Relaxed point defects in Al4GeO8 (C2/m)

Each is one defect in a periodic cell, named by the atoms that it adds and removes. Nearby atoms may have rearranged, and its site needn't be the most stable one. Unless it was free, the lattice is the bulk crystal's, which may come from another functional.

Ge in place of one O atom (Al32Ge9O63, charge -3, atomic moments summing to 0.6 μB), loosely relaxed in r2SCAN:
104
Lattice="5.1898 -5.8218 -7.5281 -5.1898 -5.8218 7.5281 -6.5411 -5.8218 -7.5228" pbc="T T T"
Al -0.219 -10.054 -12.298
O -2.056 -10.122 -11.452
O 0.04 -8.694 -10.947
Al -1.824 -11.643 -10.252
Al -1.86 -8.719 -10.225
O -3.648 -11.643 -9.81
O -3.657 -8.733 -9.834
Al -4.601 -13.104 -9.661
Al -4.601 -10.183 -9.661
Al 1.301 -8.728 -9.681
O -1.425 -10.187 -9.148
O -1.497 -7.278 -9.146
O -5.336 -15.748 -8.08
O -5.411 -13.043 -8.107
O -5.411 -10.243 -8.107
O 0.488 -8.707 -8.122
O -5.337 -7.537 -8.078
Ge -6.519 -11.643 -7.51
Ge -0.605 -10.186 -7.518
Ge -0.663 -7.274 -7.509
O -1.736 -11.643 -6.938
O -1.755 -8.742 -6.929
O -1.798 -5.822 -6.902
Ge -6.226 -5.822 -6.322
O 0.225 -10.175 -5.885
O 0.184 -7.272 -5.873
O -5.797 -14.408 -5.803
O -5.69 -11.643 -5.812
O -5.798 -8.879 -5.802
Al -2.584 -11.643 -5.4
Al -2.582 -8.739 -5.382
Al 3.405 -7.27 -5.393
Al -2.638 -5.822 -5.359
Al 3.403 -4.371 -5.392
O -3.513 -13.095 -5.197
O -3.513 -10.191 -5.197
O -3.538 -7.304 -5.176
O -3.537 -4.34 -5.176
O 2.372 -5.821 -5.116
O 2.382 -8.727 -5.035
Al 0.579 -8.717 -4.777
Al -5.41 -7.411 -4.769
Al 0.565 -5.821 -4.786
Al -5.357 -13.046 -4.72
Al -5.358 -10.241 -4.72
O -1.305 -11.643 -4.177
O -1.316 -8.724 -4.131
O -1.36 -5.821 -4.101
O -7.219 -13.058 -4.005
O -7.22 -10.23 -4.006
O -7.246 -7.343 -3.923
O 0.727 -10.183 -3.479
O 0.717 -7.252 -3.466
O -5.175 -5.822 -3.456
O 0.717 -4.39 -3.466
O -5.105 -11.644 -3.378
O -5.15 -8.771 -3.418
Al -1.09 -10.157 -2.826
Al -1.129 -7.255 -2.772
Al -1.129 -4.387 -2.772
Al -7.056 -11.644 -2.701
Al -7.05 -8.746 -2.696
O -2.942 -13.124 -2.437
O -2.942 -10.161 -2.438
O -2.982 -7.271 -2.373
O -2.982 -4.371 -2.372
O -8.891 -11.644 -2.268
O -8.846 -8.732 -2.306
Al -3.889 -8.736 -2.154
Al -3.926 -5.821 -2.186
Al -9.832 -13.114 -2.077
Al -3.802 -11.643 -2.055
Al -9.832 -10.173 -2.078
O -0.722 -11.643 -1.833
O -0.757 -8.692 -1.759
O -0.757 -2.95 -1.759
O -0.792 -5.821 -1.7
O -6.687 -10.188 -1.618
O -6.615 -7.278 -1.62
O -4.801 -11.643 -0.601
O -4.702 -8.757 -0.594
O -4.671 -5.821 -0.588
Ge -1.688 -11.643 -0.21
Ge -5.852 -10.191 0.019
Ge -0.016 -8.718 -0.012
Ge -5.795 -7.278 0.01
Ge -0.016 -2.924 -0.012
O -1.541 -9.605 0.474
O -1.542 -2.037 0.473
O -6.945 -8.723 0.599
O -1.114 -7.169 0.581
O -1.115 -4.474 0.581
O -4.966 -7.289 1.643
O -5.006 -10.192 1.654
Al -7.772 -8.726 2.146
Al -1.881 -7.293 2.159
Al -1.881 -4.349 2.158
O -2.818 -5.821 2.371
O -2.808 -8.736 2.494
Al -4.629 -5.821 2.742
Al -4.612 -8.747 2.751
O -6.507 -8.74 3.397
O -4.463 -7.282 4.05
Al -6.28 -7.307 4.702

Ge in place of one Al atom (Al31Ge9O64, charge +1), loosely relaxed in r2SCAN:
104
Lattice="5.1898 -5.8218 -7.5281 -5.1898 -5.8218 7.5281 -6.5411 -5.8218 -7.5228" pbc="T T T"
Al -0.164 -10.173 -12.336
O -2.055 -10.211 -11.592
O 0.005 -8.748 -10.987
Ge -1.841 -11.645 -10.281
Al -1.847 -8.696 -10.283
O -3.676 -11.645 -9.858
O -3.67 -8.733 -9.865
Al -4.631 -13.118 -9.676
Al -4.632 -10.171 -9.676
Al 1.254 -8.732 -9.69
O -1.499 -10.191 -9.198
O -1.467 -7.276 -9.192
O -5.411 -16.009 -8.099
O -5.413 -13.098 -8.105
O -5.415 -10.191 -8.105
O 0.438 -8.751 -8.126
O -5.411 -7.279 -8.1
Ge -0.664 -10.184 -7.497
Ge -0.671 -7.277 -7.526
O -1.796 -11.646 -6.949
O -1.801 -8.742 -6.95
O -1.796 -5.821 -6.948
O -5.762 -14.552 -5.855
O -5.757 -11.644 -5.858
O 0.135 -10.193 -5.852
O -5.761 -8.736 -5.856
O 0.127 -7.282 -5.864
O -5.747 -5.823 -5.846
Al -2.606 -11.644 -5.372
Al -2.598 -8.737 -5.375
Al 3.237 -7.277 -5.403
Al -2.594 -5.823 -5.38
Al 3.238 -4.368 -5.402
O -3.548 -13.101 -5.193
O -3.548 -10.187 -5.194
O 2.324 -8.735 -5.185
O -3.539 -7.277 -5.191
O 2.317 -5.823 -5.182
O -3.539 -4.369 -5.191
Al -5.377 -13.093 -4.783
Al -5.376 -10.195 -4.784
Al 0.491 -8.735 -4.773
Al -5.355 -7.294 -4.808
Al 0.482 -5.822 -4.783
O -7.236 -13.104 -4.066
O -1.369 -11.644 -4.071
O -7.236 -10.184 -4.065
O -1.365 -8.733 -4.073
O -7.247 -7.258 -4.063
O -1.366 -5.822 -4.074
O -5.175 -11.644 -3.459
O 0.698 -10.188 -3.454
O -5.184 -8.718 -3.46
O 0.695 -7.276 -3.462
O 0.694 -4.369 -3.463
O -5.183 -5.822 -3.435
Al -7.037 -8.769 -2.755
Al -1.162 -7.28 -2.754
Al -1.163 -4.365 -2.753
Al -7.03 -11.645 -2.744
Al -1.164 -10.19 -2.75
O -2.999 -13.1 -2.342
O -8.857 -11.644 -2.329
O -2.998 -10.186 -2.342
O -8.86 -8.734 -2.336
O -2.994 -7.28 -2.346
O -2.995 -4.364 -2.346
Al -3.935 -11.643 -2.156
Al -3.936 -8.734 -2.162
Al -9.802 -13.096 -2.144
Al -9.802 -10.193 -2.143
Al -3.905 -5.823 -2.133
O -0.792 -11.643 -1.67
O -6.656 -10.191 -1.665
O -0.79 -8.732 -1.674
O -6.689 -7.276 -1.669
O -0.796 -5.823 -1.675
O -0.791 -2.912 -1.674
O -4.736 -11.644 -0.585
O -4.75 -8.715 -0.597
O -4.766 -5.822 -0.599
Ge -5.86 -10.188 0.001
Ge -0.006 -8.731 -0.007
Ge -5.853 -7.283 0.031
Ge -0.009 -5.824 -0.004
Ge -0.007 -2.913 -0.007
O -1.125 -10.192 0.58
O -6.991 -8.725 0.58
O -1.133 -7.28 0.578
O -1.132 -4.366 0.577
O -1.126 -1.452 0.579
O -5.063 -10.184 1.664
O -5.056 -7.273 1.677
Al -1.931 -7.276 2.149
Al -1.93 -4.369 2.148
Al -7.789 -8.73 2.154
O -2.865 -8.733 2.342
O -2.865 -5.822 2.343
Al -4.698 -8.731 2.755
Al -4.692 -5.822 2.766
O -6.554 -8.733 3.455
O -4.493 -7.278 4.074
Al -6.354 -7.276 4.779
Ge -5.186 -5.822 7.521

Ge in place of one Al atom (Al31Ge9O64, charge -1), loosely relaxed in r2SCAN:
104
Lattice="5.1898 -5.8218 -7.5281 -5.1898 -5.8218 7.5281 -6.5411 -5.8218 -7.5228" pbc="T T T"
Al -0.19 -10.169 -12.318
O -2.008 -9.83 -11.767
O 0.069 -8.686 -10.997
Al -1.839 -8.684 -10.312
Ge -1.969 -11.644 -10.243
O -3.695 -8.726 -9.857
Al 1.261 -8.722 -9.673
Al -4.695 -13.144 -9.64
O -3.907 -11.645 -9.599
Al -4.695 -10.144 -9.641
O -1.432 -10.051 -9.159
O -1.457 -7.26 -9.195
O -5.433 -16.023 -8.107
O -5.478 -13.129 -8.081
O -5.478 -10.16 -8.081
O 0.503 -8.7 -8.082
O -5.435 -7.264 -8.107
Ge -0.646 -10.167 -7.524
Ge -0.661 -7.272 -7.523
O -1.777 -11.644 -6.977
O -1.774 -8.714 -6.925
O -1.787 -5.822 -6.939
O -5.663 -14.528 -5.905
O -5.729 -11.644 -5.868
O 0.114 -10.198 -5.852
O -5.664 -8.759 -5.906
O 0.136 -7.261 -5.852
O -5.818 -5.822 -5.851
Al -2.57 -11.644 -5.402
Al -2.608 -8.735 -5.384
Al 3.252 -7.317 -5.386
Al -2.618 -5.823 -5.376
Al 3.251 -4.329 -5.384
O -3.515 -13.083 -5.208
O -3.515 -10.205 -5.208
O 2.273 -8.754 -5.206
O -3.541 -7.288 -5.246
O -3.54 -4.357 -5.246
O 2.365 -5.824 -5.126
Al -5.348 -13.094 -4.792
Al -5.348 -10.194 -4.792
Al 0.471 -8.732 -4.781
Al -5.381 -7.297 -4.791
Al 0.498 -5.822 -4.761
O -7.197 -7.636 -4.238
O -7.227 -13.038 -4.062
O -1.362 -11.644 -4.075
O -7.227 -10.251 -4.062
O -1.377 -8.737 -4.073
O -1.386 -5.822 -4.063
O -4.974 -5.823 -3.587
O -5.144 -11.644 -3.468
O 0.686 -10.192 -3.453
O -5.12 -8.781 -3.469
O 0.665 -7.292 -3.461
O 0.664 -4.353 -3.46
Al -7.02 -11.645 -2.755
Al -1.167 -10.189 -2.75
Al -7.027 -8.785 -2.785
Al -1.177 -7.282 -2.744
Al -1.177 -4.363 -2.744
O -2.983 -13.092 -2.334
O -8.865 -11.645 -2.322
O -2.982 -10.196 -2.334
O -8.885 -8.74 -2.33
O -2.986 -7.291 -2.314
O -2.985 -4.352 -2.314
Al -3.928 -11.643 -2.16
Al -3.918 -5.821 -2.184
Al -9.815 -13.091 -2.139
Al -9.814 -10.198 -2.139
Al -3.928 -8.745 -2.145
O -0.804 -11.644 -1.677
O -6.647 -10.208 -1.667
O -0.798 -8.738 -1.672
O -0.808 -5.822 -1.664
O -0.799 -2.906 -1.672
O -6.621 -7.416 -1.632
O -4.721 -11.644 -0.584
O -4.687 -8.766 -0.554
O -4.743 -5.823 -0.615
Ge -0.027 -11.643 -0.006
Ge -5.851 -10.194 0.005
Ge -0.021 -8.738 0.016
Ge -5.836 -7.3 0.005
Ge -0.021 -5.823 0.011
Ge -0.02 -2.908 0.014
O -1.164 -10.181 0.557
O -6.965 -8.753 0.602
O -1.153 -7.279 0.608
O -1.153 -4.366 0.606
O -1.162 -1.464 0.556
O -5.055 -10.205 1.677
O -5.076 -7.268 1.677
Al -7.797 -8.73 2.144
Al -1.937 -7.279 2.181
Al -1.937 -4.366 2.18
O -2.917 -8.713 2.322
O -2.882 -5.822 2.356
Al -4.718 -8.734 2.747
Al -4.702 -5.822 2.762
O -6.567 -8.73 3.455
O -4.505 -7.273 4.075
Al -6.358 -7.277 4.777

Al in place of one Ge atom (Al81Ge19O160, charge -1), loosely relaxed in r2SCAN:
260
Lattice="0 -14.5545 0 -1.3513 0 -15.0509 11.0552 -7.2773 -7.5307" pbc="T T T"
Al 7.786 -20.377 -20.449
Al 7.778 -17.47 -20.434
Al 7.779 -14.555 -20.433
Al 7.778 -11.639 -20.434
Al 7.786 -8.732 -20.449
O 6.834 -18.922 -20.23
O 6.839 -16.011 -20.24
O 6.839 -13.099 -20.24
O 6.834 -10.187 -20.23
O 6.837 -7.278 -20.237
O 9 -20.373 -19.113
O 9.007 -17.461 -19.119
O 9.009 -14.555 -19.121
O 9.007 -11.648 -19.119
O 9 -8.737 -19.113
O 5.205 -17.464 -18.509
O 5.206 -14.555 -18.511
O 5.205 -11.645 -18.509
O 5.205 -8.732 -18.507
O 5.205 -5.822 -18.507
Al 9.216 -18.925 -17.807
Al 3.343 -17.465 -17.801
Al 9.214 -16.011 -17.802
Al 3.339 -14.555 -17.8
Al 9.214 -13.098 -17.802
Al 3.343 -11.645 -17.801
Al 9.216 -10.184 -17.807
Al 3.346 -8.733 -17.801
Al 9.218 -7.277 -17.805
Al 3.346 -5.822 -17.801
O 7.381 -18.919 -17.384
O 7.379 -16.009 -17.388
O 7.379 -13.1 -17.388
O 7.381 -10.19 -17.384
O 7.382 -7.277 -17.383
Al 6.441 -17.465 -17.206
Al 6.439 -14.555 -17.206
Al 6.441 -11.644 -17.206
Al 6.445 -8.733 -17.206
Al 6.445 -5.822 -17.206
O 9.581 -20.375 -16.718
O 9.582 -17.466 -16.722
O 3.721 -16.01 -16.722
O 9.582 -14.555 -16.722
O 3.721 -13.1 -16.722
O 9.582 -11.644 -16.722
O 3.718 -10.189 -16.722
O 9.581 -8.734 -16.718
O 3.716 -7.277 -16.721
O 3.718 -4.366 -16.722
O 5.641 -17.465 -15.635
O 5.64 -14.555 -15.635
O -0.224 -13.084 -15.635
O 5.641 -11.645 -15.635
O -0.226 -10.189 -15.635
O 5.64 -8.733 -15.637
O -0.233 -7.277 -15.633
O 5.64 -5.821 -15.637
O -0.226 -4.366 -15.634
O -0.224 -1.47 -15.635
Ge 4.511 -16.01 -15.053
Ge 4.512 -13.099 -15.053
Ge 4.513 -10.189 -15.055
Ge 4.514 -7.277 -15.056
Ge 4.513 -4.366 -15.055
O 9.254 -18.92 -14.472
O 9.253 -16.01 -14.473
O 3.389 -14.555 -14.467
O 9.253 -13.1 -14.473
O 3.388 -11.643 -14.467
O 9.254 -10.189 -14.472
O 3.388 -8.733 -14.469
O 9.25 -7.277 -14.477
O 3.388 -5.822 -14.469
O 3.388 -2.912 -14.467
O 5.311 -16.011 -13.387
O -0.567 -14.555 -13.378
O 5.311 -13.098 -13.387
O -0.549 -11.639 -13.377
O 5.309 -10.188 -13.387
O -0.552 -8.731 -13.38
O 5.308 -7.277 -13.387
O -0.552 -5.824 -13.38
O 5.309 -4.367 -13.387
O -0.549 -2.916 -13.377
Al 8.457 -18.922 -12.9
Al 8.452 -16.01 -12.904
Al 2.579 -14.555 -12.901
Al 8.452 -13.099 -12.904
Al 2.583 -11.644 -12.899
Al 8.457 -10.187 -12.9
Al 2.587 -8.733 -12.899
Al 8.453 -7.277 -12.908
Al 2.587 -5.822 -12.899
Al 2.583 -2.911 -12.899
O 7.512 -17.467 -12.719
O 1.65 -16.011 -12.704
O 7.51 -14.555 -12.719
O 1.65 -13.098 -12.704
O 7.512 -11.643 -12.719
O 1.65 -10.186 -12.708
O 7.509 -8.733 -12.724
O 1.65 -7.277 -12.71
O 7.509 -5.822 -12.724
O 1.65 -4.368 -12.708
Al 5.68 -17.466 -12.308
Al 5.677 -14.555 -12.308
Al -0.2 -13.122 -12.332
Al 5.68 -11.643 -12.308
Al -0.189 -10.193 -12.307
Al 5.682 -8.733 -12.308
Al -0.186 -7.277 -12.304
Al 5.681 -5.822 -12.308
Al -0.189 -4.361 -12.307
Al -0.2 -1.433 -12.331
O 9.689 -18.92 -11.601
O 3.822 -17.466 -11.595
O 9.686 -16.01 -11.601
O 3.821 -14.555 -11.595
O 9.686 -13.1 -11.601
O 3.822 -11.643 -11.595
O 9.689 -10.19 -11.601
O 3.822 -8.732 -11.594
O 9.689 -7.277 -11.619
O 3.822 -5.822 -11.594
O 5.881 -16.01 -10.988
O 0.014 -14.554 -10.962
O 5.881 -13.1 -10.988
O 0.015 -11.642 -10.981
O 5.882 -10.189 -10.987
O 0.018 -8.732 -10.981
O 5.883 -7.277 -10.987
O 0.018 -5.822 -10.981
O 5.882 -4.366 -10.987
O 0.015 -2.912 -10.981
Al 9.904 -20.399 -10.25
Al 9.892 -17.471 -10.275
Al 4.022 -16.01 -10.274
Al 9.89 -14.555 -10.277
Al 4.022 -13.099 -10.274
Al 9.892 -11.639 -10.275
Al 4.024 -10.189 -10.274
Al 9.904 -8.71 -10.25
Al 4.027 -7.277 -10.274
Al 4.024 -4.365 -10.274
O 8.054 -17.464 -9.873
O 2.194 -16.01 -9.858
O 8.054 -14.555 -9.871
O 2.194 -13.099 -9.858
O 8.054 -11.646 -9.873
O 2.192 -10.189 -9.862
O 8.053 -8.734 -9.878
O 2.194 -7.277 -9.863
O 8.053 -5.821 -9.878
O 2.192 -4.365 -9.862
Al 7.121 -18.921 -9.683
Al 7.116 -16.01 -9.683
Al 1.251 -14.555 -9.674
Al 7.116 -13.099 -9.683
Al 1.247 -11.645 -9.681
Al 7.121 -10.188 -9.683
Al 1.252 -8.733 -9.678
Al 7.124 -7.277 -9.681
Al 1.251 -5.822 -9.678
Al 1.247 -2.91 -9.681
O 10.253 -18.916 -9.205
O 4.395 -17.465 -9.195
O 10.255 -16.008 -9.202
O 4.396 -14.555 -9.195
O 10.255 -13.101 -9.202
O 4.395 -11.644 -9.195
O 10.253 -10.193 -9.205
O 4.392 -8.734 -9.195
O 10.27 -7.278 -9.204
O 4.392 -5.821 -9.195
O 6.316 -18.92 -8.114
O 6.315 -16.01 -8.113
O 0.454 -14.555 -8.104
O 6.315 -13.099 -8.113
O 0.45 -11.643 -8.11
O 6.316 -10.189 -8.114
O 0.451 -8.732 -8.109
O 6.314 -7.278 -8.115
O 0.451 -5.822 -8.109
O 0.45 -2.912 -8.11
Ge 5.19 -17.466 -7.527
Ge 5.189 -14.555 -7.526
Ge -0.676 -13.101 -7.525
Ge 5.19 -11.643 -7.527
Ge -0.676 -10.19 -7.525
Ge 5.192 -8.733 -7.528
Ge -0.676 -7.277 -7.525
Ge 5.192 -5.822 -7.528
Ge -0.676 -4.365 -7.525
Ge -0.676 -1.453 -7.525
O 9.927 -20.362 -6.946
O 9.93 -17.466 -6.947
O 4.064 -16.011 -6.945
O 9.936 -14.554 -6.948
O 4.064 -13.099 -6.945
O 9.93 -11.644 -6.947
O 4.063 -10.187 -6.946
O 9.928 -8.748 -6.946
O 4.063 -7.278 -6.947
O 4.063 -4.367 -6.947
O 5.986 -17.466 -5.86
O 5.988 -14.555 -5.861
O 0.123 -13.097 -5.864
O 5.986 -11.644 -5.86
O 0.122 -10.189 -5.86
O 5.983 -8.732 -5.859
O 0.122 -7.277 -5.86
O 5.983 -5.823 -5.859
O 0.122 -4.366 -5.86
O 0.123 -1.457 -5.864
Al 3.258 -16.01 -5.375
Al 3.258 -13.099 -5.375
Al 3.263 -10.188 -5.376
Al 3.265 -7.278 -5.376
Al 3.263 -4.367 -5.376
O 2.322 -14.555 -5.198
O 2.323 -11.642 -5.198
O 2.324 -8.732 -5.194
O 2.324 -5.823 -5.194
O 2.323 -2.913 -5.198
Al 6.358 -16.01 -4.781
Al 0.486 -14.555 -4.777
Al 6.358 -13.099 -4.781
Al 0.488 -11.648 -4.775
Al 6.36 -10.187 -4.78
Al 0.49 -8.734 -4.779
Al 6.364 -7.277 -4.781
Al 0.49 -5.821 -4.779
Al 6.36 -4.367 -4.78
Al 0.488 -2.907 -4.775
O 4.499 -16.01 -4.074
O 4.499 -13.1 -4.074
O 4.499 -10.187 -4.072
O 4.497 -7.277 -4.071
O 4.499 -4.368 -4.072
O 0.703 -13.095 -3.469
O 0.696 -10.184 -3.462
O 0.695 -7.277 -3.461
O 0.697 -4.371 -3.462
O 0.703 -1.459 -3.469
O 2.869 -11.645 -2.352
O 2.87 -2.91 -2.352
O 2.866 -14.555 -2.345
O 2.865 -8.733 -2.342
O 2.865 -5.821 -2.342
Al 1.918 -13.1 -2.132
Al 1.925 -10.193 -2.148
Al 1.924 -7.277 -2.148
Al 1.926 -4.362 -2.148
Al 1.918 -1.455 -2.132
Ge 0 -11.688 0
Ge 0 -8.749 0
Ge 0 -5.806 0
Ge 0 -2.868 0
Al 0 0 0
